Relaxed structures from a DFT study of these cases:
- a 2-atom Cu cluster on α-cristobalite SiO2(101) with 4.9 Cl per nm²
- a single Cu adatom on α-cristobalite SiO2(101) with 4.9 Cl per nm²
- a 3-atom Cu cluster on α-cristobalite SiO2(101) with 4.9 Cl per nm²
- a 4-atom Cu cluster on α-cristobalite SiO2(101) with 4.9 Cl per nm²
- a 5-atom Cu cluster on α-cristobalite SiO2(101) with 4.9 Cl per nm²
- a 6-atom Cu cluster on α-cristobalite SiO2(101) with 4.9 Cl per nm²

They can include metastable forms and reference structures, such as a clean host or a free molecule. Learned potentials proposed many of the starting structures, and made any amorphous part.

A slab (Cl8Cu4H8O56Si32), relaxed in r2SCAN+rVV10 with the first 40 atoms held:
108
Lattice="12.8567 0 0 -2.0524 12.6918 0 0 0 27.2" pbc="T T F"
H 7.08 2.814 2
H 3.353 5.987 2
H -0.375 9.16 2
H 8.755 12.333 2
H 1.73 0.184 2.474
H 10.859 3.357 2.474
H 7.132 6.53 2.474
H 3.405 9.703 2.474
O 5.86 1.102 3.332
O 2.133 4.275 3.332
O 11.262 7.448 3.332
O 7.535 10.621 3.332
Si 6.589 2.542 3.355
Si 2.862 5.715 3.355
Si -0.866 8.888 3.355
Si 8.264 12.061 3.355
Si 2.254 0.294 3.843
O 9.267 0.518 3.774
Si 11.383 3.467 3.843
O 5.539 3.691 3.774
Si 7.656 6.64 3.843
O 1.812 6.864 3.774
Si 3.929 9.813 3.843
O 10.941 10.037 3.774
O 0 2.816 3.898
O 9.129 5.989 3.898
O 5.402 9.162 3.898
O 1.675 12.335 3.898
Si 5.232 0.017 4.345
O 2.383 1.84 4.29
Si 1.505 3.19 4.345
O 11.512 5.013 4.29
Si 10.634 6.363 4.345
O 7.785 8.186 4.29
Si 6.907 9.536 4.345
O 4.058 11.359 4.29
O 7.806 2.578 4.414
O 4.078 5.75 4.414
O 0.351 8.923 4.414
O 9.48 12.096 4.414
Si 9.102 1.717 4.845
Si 5.377 4.895 4.838
Si 1.649 8.065 4.842
Si 10.779 11.239 4.843
O 10.405 2.677 4.865
O 6.684 5.845 4.867
O 2.952 9.019 4.866
O -0.775 12.195 4.864
O 5.285 0.638 5.834
O 1.544 3.815 5.84
O 10.648 6.957 5.85
O 6.932 10.178 5.827
O 8.885 1.122 6.32
O 5.17 4.313 6.327
O 1.445 7.455 6.321
O 10.6 10.631 6.325
Si 4.79 0.409 7.348
Si 1.007 3.571 7.342
Si 6.388 9.951 7.334
O 0.253 2.149 7.37
Si 10.155 6.751 7.37
O 5.693 8.485 7.353
O 1.974 11.68 7.421
O 9.431 5.307 7.498
O 3.735 1.589 7.707
O 5.327 11.079 7.747
O 11.021 0.612 7.778
Si 9.518 1.217 7.803
O 7.277 3.813 7.827
Si 5.811 4.495 7.794
O -0.013 4.752 7.756
O 3.579 6.968 7.805
Si 2.107 7.632 7.784
O 9.115 7.916 7.761
Si -1.622 10.815 7.801
O -0.144 10.165 7.858
O 9.659 2.788 8.23
O 5.98 6.041 8.216
O 2.26 9.191 8.164
O -1.476 12.378 8.181
Si 12.493 0.988 8.303
Si 8.771 4.111 8.335
Si 5.061 7.366 8.313
Si 1.358 10.511 8.34
O 6.014 0.509 8.403
O 2.227 3.6 8.407
O 11.411 6.833 8.38
O 7.644 9.989 8.36
O 8.612 0.414 8.828
Si 3.553 2.773 8.784
O 4.833 3.747 8.834
Si -0.164 5.959 8.825
O 1.156 6.88 8.845
Si 8.934 9.139 8.812
O 10.252 10.068 8.836
Si 5.205 12.171 9.004
Cl 12.438 1.598 10.232
Cl 4.99 8.027 10.225
Cl 8.677 4.702 10.328
Cl 1.369 11.067 10.289
Cu 6.014 1.335 10.389
Cl 3.411 1.965 10.646
Cl -0.447 5.242 10.688
Cl 8.672 8.419 10.68
Cu 4.832 11.72 11.107
Cu 7.485 2.946 11.208
Cu 6.939 1.093 12.469
Cl 4.731 11.751 13.294

A slab (Cl8Cu4H8O56Si32), relaxed in PBEsol with the first 40 atoms held:
108
Lattice="12.8567 0 0 -2.0524 12.6918 0 0 0 27.2" pbc="T T F"
H 7.08 2.814 2
H 3.353 5.987 2
H -0.375 9.16 2
H 8.755 12.333 2
H 1.73 0.184 2.474
H 10.859 3.357 2.474
H 7.132 6.53 2.474
H 3.405 9.703 2.474
O 5.86 1.102 3.332
O 2.133 4.275 3.332
O 11.262 7.448 3.332
O 7.535 10.621 3.332
Si 6.589 2.542 3.355
Si 2.862 5.715 3.355
Si -0.866 8.888 3.355
Si 8.264 12.061 3.355
Si 2.254 0.294 3.843
O 9.267 0.518 3.774
Si 11.383 3.467 3.843
O 5.539 3.691 3.774
Si 7.656 6.64 3.843
O 1.812 6.864 3.774
Si 3.929 9.813 3.843
O 10.941 10.037 3.774
O 0 2.816 3.898
O 9.129 5.989 3.898
O 5.402 9.162 3.898
O 1.675 12.335 3.898
Si 5.232 0.017 4.345
O 2.383 1.84 4.29
Si 1.505 3.19 4.345
O 11.512 5.013 4.29
Si 10.634 6.363 4.345
O 7.785 8.186 4.29
Si 6.907 9.536 4.345
O 4.058 11.359 4.29
O 7.806 2.578 4.414
O 4.078 5.75 4.414
O 0.351 8.923 4.414
O 9.48 12.096 4.414
Si 9.106 1.717 4.856
O 10.414 2.675 4.882
Si 5.381 4.892 4.857
O 6.686 5.852 4.882
Si 1.654 8.066 4.85
O 2.96 9.024 4.882
Si 10.781 11.237 4.855
O -0.769 12.195 4.882
O 5.258 0.643 5.846
O 10.669 6.984 5.849
O 1.53 3.803 5.856
O 6.923 10.14 5.855
O 8.906 1.109 6.343
O 1.461 7.46 6.338
O 10.576 10.634 6.344
O 5.187 4.303 6.351
Si 4.752 0.369 7.361
O 0.257 2.096 7.383
Si 1.021 3.522 7.369
O 9.409 5.274 7.376
Si 10.145 6.714 7.36
Si 6.438 9.893 7.382
O 1.971 11.617 7.39
O 5.709 8.447 7.461
Si 9.557 1.266 7.824
O 3.676 1.497 7.801
Si 5.843 4.426 7.834
O -0.009 4.692 7.824
Si 2.109 7.634 7.815
O 9.103 7.876 7.791
O -0.144 10.106 7.829
Si -1.618 10.781 7.82
O 5.387 11.048 7.811
O 11.021 0.568 7.862
O 7.319 3.764 7.85
O 3.575 6.945 7.86
O 9.738 2.823 8.23
O 2.288 9.185 8.235
O -1.461 12.337 8.249
O 5.98 5.979 8.29
O 5.993 0.445 8.398
Si 12.511 0.959 8.366
O 2.249 3.555 8.425
Si 8.809 4.142 8.367
O 11.372 6.761 8.421
Si 5.06 7.298 8.393
O 7.693 9.979 8.402
Si 1.34 10.489 8.359
O 4.897 3.602 8.846
O 8.592 0.521 8.882
Si 3.556 2.718 8.871
Si -0.17 5.93 8.854
O 1.108 6.911 8.855
Si 8.966 9.087 8.867
O 10.295 10.008 8.88
Si 5.226 12.27 8.872
Cl 12.492 1.605 10.285
Cl 8.79 4.769 10.286
Cl 5.032 8.001 10.331
Cl 1.276 11.091 10.289
Cl 3.373 1.879 10.746
Cl 8.682 8.4 10.741
Cl -0.376 5.301 10.79
Cl 4.951 11.597 10.754
Cu 2.021 5.407 11.084
Cu 4.258 6.118 11.312
Cu 3.795 3.938 11.569
Cu 5.893 4.703 12.262

A slab (Cl8Cu4H8O56Si32), relaxed in rev-vdW-DF2 with the first 40 atoms held:
108
Lattice="12.8567 0 0 -2.0524 12.6918 0 0 0 27.2" pbc="T T F"
H 7.08 2.814 2
H 3.353 5.987 2
H -0.375 9.16 2
H 8.755 12.333 2
H 1.73 0.184 2.474
H 10.859 3.357 2.474
H 7.132 6.53 2.474
H 3.405 9.703 2.474
O 5.86 1.102 3.332
O 2.133 4.275 3.332
O 11.262 7.448 3.332
O 7.535 10.621 3.332
Si 6.589 2.542 3.355
Si 2.862 5.715 3.355
Si -0.866 8.888 3.355
Si 8.264 12.061 3.355
Si 2.254 0.294 3.843
O 9.267 0.518 3.774
Si 11.383 3.467 3.843
O 5.539 3.691 3.774
Si 7.656 6.64 3.843
O 1.812 6.864 3.774
Si 3.929 9.813 3.843
O 10.941 10.037 3.774
O 0 2.816 3.898
O 9.129 5.989 3.898
O 5.402 9.162 3.898
O 1.675 12.335 3.898
Si 5.232 0.017 4.345
O 2.383 1.84 4.29
Si 1.505 3.19 4.345
O 11.512 5.013 4.29
Si 10.634 6.363 4.345
O 7.785 8.186 4.29
Si 6.907 9.536 4.345
O 4.058 11.359 4.29
O 7.806 2.578 4.414
O 4.078 5.75 4.414
O 0.351 8.923 4.414
O 9.48 12.096 4.414
Si 9.104 1.714 4.862
O 10.415 2.674 4.891
Si 5.378 4.889 4.862
O 6.687 5.851 4.891
Si 1.652 8.061 4.861
O 2.961 9.023 4.892
Si 10.779 11.233 4.861
O -0.767 12.194 4.892
O 5.259 0.649 5.847
O 10.665 7.006 5.843
O 1.531 3.817 5.854
O 6.929 10.165 5.85
O 8.894 1.085 6.342
O 1.459 7.437 6.345
O 10.565 10.614 6.344
O 5.176 4.285 6.354
O 9.407 5.271 7.35
Si 10.129 6.724 7.35
Si 4.745 0.371 7.361
O 0.267 2.091 7.375
Si 1.008 3.535 7.367
O 5.696 8.443 7.403
Si 6.423 9.901 7.371
O 1.975 11.608 7.394
O 11.032 0.54 7.84
Si 9.566 1.244 7.817
O 3.659 1.501 7.791
O 7.321 3.734 7.84
Si 5.847 4.412 7.833
O -0.044 4.691 7.814
Si 2.108 7.599 7.829
O 9.069 7.874 7.785
O -0.14 10.073 7.815
Si -1.615 10.759 7.817
O 5.36 11.047 7.813
O 3.581 6.908 7.878
O 9.758 2.81 8.202
O 2.298 9.159 8.233
O -1.439 12.322 8.231
Si 12.523 0.941 8.35
Si 8.819 4.126 8.341
O 6.006 5.973 8.272
O 5.984 0.461 8.407
O 2.238 3.581 8.431
O 11.359 6.788 8.41
Si 5.079 7.293 8.363
O 7.666 9.977 8.414
Si 1.345 10.464 8.353
O 8.598 0.509 8.886
Si 3.542 2.724 8.86
O 4.884 3.616 8.859
Si -0.203 5.925 8.863
O 1.107 6.875 8.872
Si 8.947 9.085 8.872
O 10.286 10.001 8.881
Si 5.216 12.275 8.879
Cl 12.481 1.581 10.279
Cl 8.805 4.759 10.266
Cl 5.094 8.04 10.292
Cl 1.26 11.062 10.293
Cl 3.348 1.905 10.747
Cl -0.475 5.272 10.777
Cl 8.679 8.387 10.752
Cl 4.935 11.604 10.769
Cu 2.181 5.527 11.363
Cu 4.455 6.141 11.494
Cu 3.901 3.953 11.768
Cu 6.085 4.634 12.365

A slab (Cl8Cu4H8O56Si32), relaxed in PBEsol with the first 40 atoms held:
108
Lattice="12.8567 0 0 -2.0524 12.6918 0 0 0 27.2" pbc="T T F"
H 7.08 2.814 2
H 3.353 5.987 2
H -0.375 9.16 2
H 8.755 12.333 2
H 1.73 0.184 2.474
H 10.859 3.357 2.474
H 7.132 6.53 2.474
H 3.405 9.703 2.474
O 5.86 1.102 3.332
O 2.133 4.275 3.332
O 11.262 7.448 3.332
O 7.535 10.621 3.332
Si 6.589 2.542 3.355
Si 2.862 5.715 3.355
Si -0.866 8.888 3.355
Si 8.264 12.061 3.355
Si 2.254 0.294 3.843
O 9.267 0.518 3.774
Si 11.383 3.467 3.843
O 5.539 3.691 3.774
Si 7.656 6.64 3.843
O 1.812 6.864 3.774
Si 3.929 9.813 3.843
O 10.941 10.037 3.774
O 0 2.816 3.898
O 9.129 5.989 3.898
O 5.402 9.162 3.898
O 1.675 12.335 3.898
Si 5.232 0.017 4.345
O 2.383 1.84 4.29
Si 1.505 3.19 4.345
O 11.512 5.013 4.29
Si 10.634 6.363 4.345
O 7.785 8.186 4.29
Si 6.907 9.536 4.345
O 4.058 11.359 4.29
O 7.806 2.578 4.414
O 4.078 5.75 4.414
O 0.351 8.923 4.414
O 9.48 12.096 4.414
Si 9.107 1.718 4.857
O 10.413 2.676 4.882
Si 5.379 4.891 4.854
O 6.685 5.851 4.884
Si 1.651 8.064 4.855
O 2.96 9.021 4.882
Si 10.781 11.237 4.856
O -0.768 12.195 4.882
O 5.261 0.643 5.847
O 1.535 3.816 5.846
O 10.666 6.989 5.845
O 6.933 10.145 5.853
O 8.914 1.117 6.349
O 5.179 4.289 6.345
O 1.45 7.465 6.346
O 10.583 10.638 6.348
Si 4.772 0.386 7.371
O 0.304 2.126 7.424
Si 1.036 3.567 7.367
O 9.445 5.303 7.43
Si 10.179 6.744 7.372
Si 6.451 9.914 7.382
O 1.989 11.637 7.423
O 5.712 8.476 7.478
O 11.05 0.599 7.849
Si 9.58 1.281 7.824
O 3.714 1.534 7.813
O 7.338 3.775 7.813
Si 5.863 4.438 7.811
O -0.002 4.731 7.798
O 3.587 6.947 7.824
Si 2.11 7.624 7.822
O 9.127 7.905 7.792
O -0.132 10.121 7.835
Si -1.605 10.8 7.822
O 5.403 11.078 7.794
O 9.748 2.838 8.238
O 6.008 5.996 8.238
O 2.287 9.179 8.242
O -1.44 12.357 8.237
O 6.021 0.474 8.4
Si 12.536 0.98 8.381
O 2.299 3.645 8.387
Si 8.816 4.152 8.372
O 11.427 6.828 8.399
Si 5.066 7.3 8.37
O 7.707 10.004 8.4
Si 1.352 10.493 8.371
Si 3.58 2.78 8.845
O 8.623 0.529 8.889
O 4.93 3.658 8.877
Si -0.16 5.937 8.881
O 1.159 6.873 8.884
Si 8.981 9.114 8.868
O 10.305 10.042 8.891
Si 5.251 12.289 8.867
Cl 12.495 1.585 10.309
Cl 8.72 4.738 10.304
Cl 4.979 7.846 10.347
Cl 1.286 11.098 10.302
Cl 3.282 2.035 10.745
Cl -0.442 5.242 10.748
Cl 8.686 8.424 10.74
Cl 4.969 11.591 10.74
Cu 3.642 6.061 11.278
Cu 2.811 3.894 11.8
Cu 2.108 5.642 12.981
Cu 1.335 3.583 13.657

A slab (Cl8Cu4H8O56Si32), relaxed in rev-vdW-DF2 with the first 40 atoms held:
108
Lattice="12.8567 0 0 -2.0524 12.6918 0 0 0 27.2" pbc="T T F"
H 7.08 2.814 2
H 3.353 5.987 2
H -0.375 9.16 2
H 8.755 12.333 2
H 1.73 0.184 2.474
H 10.859 3.357 2.474
H 7.132 6.53 2.474
H 3.405 9.703 2.474
O 5.86 1.102 3.332
O 2.133 4.275 3.332
O 11.262 7.448 3.332
O 7.535 10.621 3.332
Si 6.589 2.542 3.355
Si 2.862 5.715 3.355
Si -0.866 8.888 3.355
Si 8.264 12.061 3.355
Si 2.254 0.294 3.843
O 9.267 0.518 3.774
Si 11.383 3.467 3.843
O 5.539 3.691 3.774
Si 7.656 6.64 3.843
O 1.812 6.864 3.774
Si 3.929 9.813 3.843
O 10.941 10.037 3.774
O 0 2.816 3.898
O 9.129 5.989 3.898
O 5.402 9.162 3.898
O 1.675 12.335 3.898
Si 5.232 0.017 4.345
O 2.383 1.84 4.29
Si 1.505 3.19 4.345
O 11.512 5.013 4.29
Si 10.634 6.363 4.345
O 7.785 8.186 4.29
Si 6.907 9.536 4.345
O 4.058 11.359 4.29
O 7.806 2.578 4.414
O 4.078 5.75 4.414
O 0.351 8.923 4.414
O 9.48 12.096 4.414
Si 9.105 1.715 4.862
O 10.415 2.676 4.892
Si 5.377 4.889 4.86
O 6.687 5.849 4.893
Si 1.65 8.06 4.862
O 2.96 9.021 4.891
Si 10.779 11.234 4.862
O -0.767 12.194 4.891
O 5.264 0.649 5.848
O 1.537 3.825 5.847
O 10.663 6.999 5.844
O 6.938 10.172 5.847
O 8.903 1.099 6.35
O 5.166 4.276 6.349
O 1.445 7.444 6.349
O 10.571 10.618 6.348
Si 4.76 0.385 7.367
O 0.299 2.12 7.411
Si 1.021 3.572 7.365
O 9.444 5.296 7.427
Si 10.164 6.749 7.369
O 5.71 8.461 7.408
Si 6.435 9.916 7.368
O 1.982 11.628 7.414
O 11.053 0.568 7.834
Si 9.581 1.257 7.822
O 3.689 1.533 7.794
O 7.336 3.748 7.801
Si 5.862 4.424 7.814
O -0.031 4.728 7.795
O 3.594 6.917 7.826
Si 2.115 7.599 7.825
O 9.099 7.901 7.791
O -0.132 10.088 7.82
Si -1.604 10.778 7.819
O 5.37 11.065 7.798
O 9.761 2.821 8.225
O 6.024 5.986 8.235
O 2.301 9.162 8.229
O -1.42 12.342 8.219
Si 5.083 7.299 8.343
O 6.003 0.478 8.41
Si 12.541 0.96 8.364
O 2.278 3.648 8.401
Si 8.817 4.132 8.362
O 11.414 6.844 8.4
O 7.678 9.999 8.411
Si 1.353 10.471 8.36
Si 3.564 2.772 8.84
O 8.618 0.512 8.891
O 4.917 3.651 8.883
Si -0.179 5.939 8.881
O 1.159 6.856 8.895
Si 8.961 9.112 8.873
O 10.293 10.036 8.893
Si 5.232 12.282 8.875
Cl 12.488 1.565 10.302
Cl 8.703 4.713 10.303
Cl 5.025 7.93 10.295
Cl 1.27 11.069 10.301
Cl 3.274 1.996 10.735
Cl -0.491 5.229 10.746
Cl 8.682 8.408 10.751
Cl 4.948 11.588 10.756
Cu 3.619 6.049 11.415
Cu 2.762 3.859 11.915
Cu 2.133 5.601 13.196
Cu 1.283 3.506 13.803

A slab (Cl8Cu5H8O56Si32, net moment 1 μB), relaxed in r2SCAN+rVV10 with the first 40 atoms held:
109
Lattice="12.8567 0 0 -2.0524 12.6918 0 0 0 27.2" pbc="T T F"
H 7.08 2.814 2
H 3.353 5.987 2
H -0.375 9.16 2
H 8.755 12.333 2
H 1.73 0.184 2.474
H 10.859 3.357 2.474
H 7.132 6.53 2.474
H 3.405 9.703 2.474
O 5.86 1.102 3.332
O 2.133 4.275 3.332
O 11.262 7.448 3.332
O 7.535 10.621 3.332
Si 6.589 2.542 3.355
Si 2.862 5.715 3.355
Si -0.866 8.888 3.355
Si 8.264 12.061 3.355
Si 2.254 0.294 3.843
O 9.267 0.518 3.774
Si 11.383 3.467 3.843
O 5.539 3.691 3.774
Si 7.656 6.64 3.843
O 1.812 6.864 3.774
Si 3.929 9.813 3.843
O 10.941 10.037 3.774
O 0 2.816 3.898
O 9.129 5.989 3.898
O 5.402 9.162 3.898
O 1.675 12.335 3.898
Si 5.232 0.017 4.345
O 2.383 1.84 4.29
Si 1.505 3.19 4.345
O 11.512 5.013 4.29
Si 10.634 6.363 4.345
O 7.785 8.186 4.29
Si 6.907 9.536 4.345
O 4.058 11.359 4.29
O 7.806 2.578 4.414
O 4.078 5.75 4.414
O 0.351 8.923 4.414
O 9.48 12.096 4.414
Si 9.104 1.72 4.843
Si 5.378 4.892 4.843
Si 1.649 8.065 4.843
Si 10.778 11.237 4.843
O 10.41 2.673 4.867
O 6.679 5.849 4.867
O 2.953 9.021 4.867
O -0.774 12.193 4.867
O 5.258 0.647 5.837
O 1.536 3.813 5.838
O 10.672 7.009 5.828
O 6.929 10.159 5.838
O 8.905 1.118 6.324
O 5.191 4.284 6.324
O 1.45 7.454 6.321
O 10.578 10.627 6.322
Si 4.754 0.36 7.341
Si 1.026 3.547 7.345
O 9.451 5.267 7.307
Si 10.166 6.717 7.334
O 0.312 2.101 7.384
O 5.705 8.448 7.389
Si 6.439 9.883 7.351
O 1.974 11.614 7.358
O 11.044 0.604 7.796
Si 9.574 1.271 7.789
O 3.703 1.502 7.794
O 7.329 3.782 7.814
Si 5.857 4.438 7.792
O -0.014 4.696 7.782
O 3.582 6.941 7.803
Si 2.108 7.602 7.79
O 9.114 7.854 7.79
O -0.145 10.113 7.802
Si -1.62 10.773 7.791
O 5.384 11.026 7.794
O 9.721 2.821 8.208
O 5.987 5.99 8.206
O 2.259 9.159 8.199
O -1.468 12.328 8.201
Si 12.529 0.958 8.323
Si 8.825 4.157 8.301
Si 5.066 7.304 8.328
Si 1.342 10.477 8.312
O 5.999 0.419 8.368
O 2.277 3.608 8.369
O 11.408 6.774 8.365
O 7.69 9.951 8.366
O 8.622 0.48 8.821
Si 3.565 2.751 8.806
O 4.885 3.66 8.817
Si -0.169 5.914 8.84
O 1.151 6.84 8.835
Si 8.965 9.078 8.84
O 10.287 10.002 8.834
Si 5.244 12.27 8.813
Cl 12.463 1.572 10.248
Cl 8.827 4.897 10.175
Cl 1.299 11.122 10.228
Cl 4.995 7.918 10.254
Cl 3.302 2.093 10.724
Cl -0.424 5.231 10.714
Cl 8.683 8.425 10.722
Cl 5 11.564 10.718
Cu 5.512 2.698 11.54
Cu 7.346 1.102 11.602
Cu 9.403 1.868 12.431
Cu 7.594 3.269 12.359
Cu 5.925 4.838 12.411

A slab (Cl8Cu5H8O56Si32, net moment 1 μB), relaxed in r2SCAN+rVV10 with the first 40 atoms held:
109
Lattice="12.8567 0 0 -2.0524 12.6918 0 0 0 27.2" pbc="T T F"
H 7.08 2.814 2
H 3.353 5.987 2
H -0.375 9.16 2
H 8.755 12.333 2
H 1.73 0.184 2.474
H 10.859 3.357 2.474
H 7.132 6.53 2.474
H 3.405 9.703 2.474
O 5.86 1.102 3.332
O 2.133 4.275 3.332
O 11.262 7.448 3.332
O 7.535 10.621 3.332
Si 6.589 2.542 3.355
Si 2.862 5.715 3.355
Si -0.866 8.888 3.355
Si 8.264 12.061 3.355
Si 2.254 0.294 3.843
O 9.267 0.518 3.774
Si 11.383 3.467 3.843
O 5.539 3.691 3.774
Si 7.656 6.64 3.843
O 1.812 6.864 3.774
Si 3.929 9.813 3.843
O 10.941 10.037 3.774
O 0 2.816 3.898
O 9.129 5.989 3.898
O 5.402 9.162 3.898
O 1.675 12.335 3.898
Si 5.232 0.017 4.345
O 2.383 1.84 4.29
Si 1.505 3.19 4.345
O 11.512 5.013 4.29
Si 10.634 6.363 4.345
O 7.785 8.186 4.29
Si 6.907 9.536 4.345
O 4.058 11.359 4.29
O 7.806 2.578 4.414
O 4.078 5.75 4.414
O 0.351 8.923 4.414
O 9.48 12.096 4.414
Si 9.102 1.718 4.843
Si 5.378 4.891 4.846
Si 1.648 8.064 4.843
Si 10.777 11.237 4.845
O 10.406 2.674 4.867
O 6.679 5.851 4.866
O 2.953 9.019 4.867
O -0.775 12.192 4.866
O 5.273 0.639 5.835
O 1.524 3.819 5.836
O 10.672 6.994 5.836
O 6.929 10.173 5.834
O 8.893 1.115 6.323
O 5.201 4.286 6.329
O 1.449 7.453 6.321
O 10.575 10.633 6.325
Si 4.747 0.396 7.34
Si 1.007 3.564 7.344
Si 10.157 6.742 7.344
Si 6.425 9.929 7.347
O 0.264 2.131 7.378
O 9.407 5.308 7.363
O 5.681 8.492 7.38
O 1.964 11.649 7.395
O 3.693 1.557 7.716
O 11.021 0.599 7.803
Si 9.556 1.276 7.789
Si 5.821 4.448 7.816
O -0.029 4.727 7.77
O 3.57 6.96 7.823
Si 2.096 7.626 7.791
O 9.117 7.901 7.766
O -0.151 10.132 7.806
Si -1.622 10.8 7.793
O 5.389 11.085 7.788
O 7.301 3.796 7.881
O 9.721 2.839 8.175
O 5.977 6.017 8.185
O 2.261 9.183 8.178
O -1.473 12.359 8.189
Si 12.506 0.976 8.319
Si 8.81 4.154 8.31
Si 5.061 7.331 8.301
Si 1.335 10.495 8.325
O 5.984 0.47 8.375
O 2.245 3.622 8.375
O 11.385 6.787 8.391
O 7.673 9.976 8.37
O 8.591 0.543 8.847
Si 3.527 2.743 8.806
O 4.839 3.673 8.818
Si -0.172 5.935 8.838
O 1.134 6.878 8.838
Si 8.96 9.114 8.827
O 10.276 10.043 8.843
Si 5.22 12.308 8.841
Cl 12.431 1.59 10.242
Cl 5.036 8.007 10.239
Cl 8.893 4.815 10.25
Cl 1.28 11.066 10.261
Cl 3.227 1.929 10.628
Cl -0.399 5.241 10.717
Cl 8.679 8.412 10.695
Cl 4.952 11.622 10.718
Cu 6.823 4.299 11.329
Cu 4.968 5.881 11.355
Cu 6.456 2.178 12.24
Cu 4.753 3.736 12.188
Cu 2.933 5.156 12.243

A slab (Cl8Cu5H8O56Si32, net moment 1 μB), relaxed in r2SCAN+rVV10 with the first 40 atoms held:
109
Lattice="12.8567 0 0 -2.0524 12.6918 0 0 0 27.2" pbc="T T F"
H 7.08 2.814 2
H 3.353 5.987 2
H -0.375 9.16 2
H 8.755 12.333 2
H 1.73 0.184 2.474
H 10.859 3.357 2.474
H 7.132 6.53 2.474
H 3.405 9.703 2.474
O 5.86 1.102 3.332
O 2.133 4.275 3.332
O 11.262 7.448 3.332
O 7.535 10.621 3.332
Si 6.589 2.542 3.355
Si 2.862 5.715 3.355
Si -0.866 8.888 3.355
Si 8.264 12.061 3.355
Si 2.254 0.294 3.843
O 9.267 0.518 3.774
Si 11.383 3.467 3.843
O 5.539 3.691 3.774
Si 7.656 6.64 3.843
O 1.812 6.864 3.774
Si 3.929 9.813 3.843
O 10.941 10.037 3.774
O 0 2.816 3.898
O 9.129 5.989 3.898
O 5.402 9.162 3.898
O 1.675 12.335 3.898
Si 5.232 0.017 4.345
O 2.383 1.84 4.29
Si 1.505 3.19 4.345
O 11.512 5.013 4.29
Si 10.634 6.363 4.345
O 7.785 8.186 4.29
Si 6.907 9.536 4.345
O 4.058 11.359 4.29
O 7.806 2.578 4.414
O 4.078 5.75 4.414
O 0.351 8.923 4.414
O 9.48 12.096 4.414
Si 9.104 1.718 4.843
Si 5.377 4.893 4.841
Si 1.65 8.065 4.841
Si 10.778 11.237 4.843
O 10.407 2.674 4.865
O 6.68 5.848 4.865
O 2.953 9.021 4.865
O -0.775 12.192 4.865
O 5.257 0.644 5.835
O 1.531 3.814 5.84
O 10.668 6.993 5.834
O 6.934 10.16 5.838
O 8.909 1.105 6.32
O 5.18 4.298 6.324
O 1.461 7.455 6.321
O 10.577 10.628 6.32
Si 4.766 0.342 7.342
O 0.302 2.08 7.348
Si 1.038 3.515 7.348
Si 10.168 6.707 7.341
O 9.465 5.258 7.359
O 5.747 8.417 7.367
Si 6.451 9.874 7.35
O 2.003 11.586 7.351
O 11.042 0.581 7.803
Si 9.569 1.246 7.788
O 3.686 1.451 7.801
O 7.341 3.777 7.765
Si 5.858 4.407 7.788
O -0.002 4.657 7.82
O 3.596 6.954 7.799
Si 2.119 7.605 7.789
O 9.119 7.845 7.79
O -0.136 10.109 7.779
Si -1.612 10.766 7.786
O 5.393 11.002 7.812
O 9.725 2.799 8.199
O 5.976 5.956 8.243
O 2.265 9.152 8.213
O -1.467 12.319 8.205
Si 12.529 0.949 8.31
Si 8.82 4.127 8.311
Si 5.085 7.288 8.306
Si 1.346 10.47 8.308
O 6.017 0.411 8.357
O 2.289 3.549 8.369
O 11.418 6.766 8.361
O 7.704 9.94 8.365
O 8.614 0.474 8.826
Si 3.579 2.704 8.818
O 4.938 3.55 8.785
Si -0.157 5.91 8.824
O 1.153 6.837 8.819
Si 8.978 9.07 8.84
O 10.302 9.987 8.83
Si 5.242 12.244 8.842
Cl 12.495 1.609 10.221
Cl 8.746 4.756 10.225
Cl 5.078 8.072 10.21
Cl 1.272 11.107 10.223
Cl 3.362 1.942 10.716
Cl -0.424 5.298 10.746
Cl 8.704 8.398 10.716
Cl 4.963 11.608 10.73
Cu 4.283 6.217 11.254
Cu 1.988 5.608 11.46
Cu 3.775 4.018 11.556
Cu 5.622 4.899 12.745
Cu 3.415 5.522 13.348
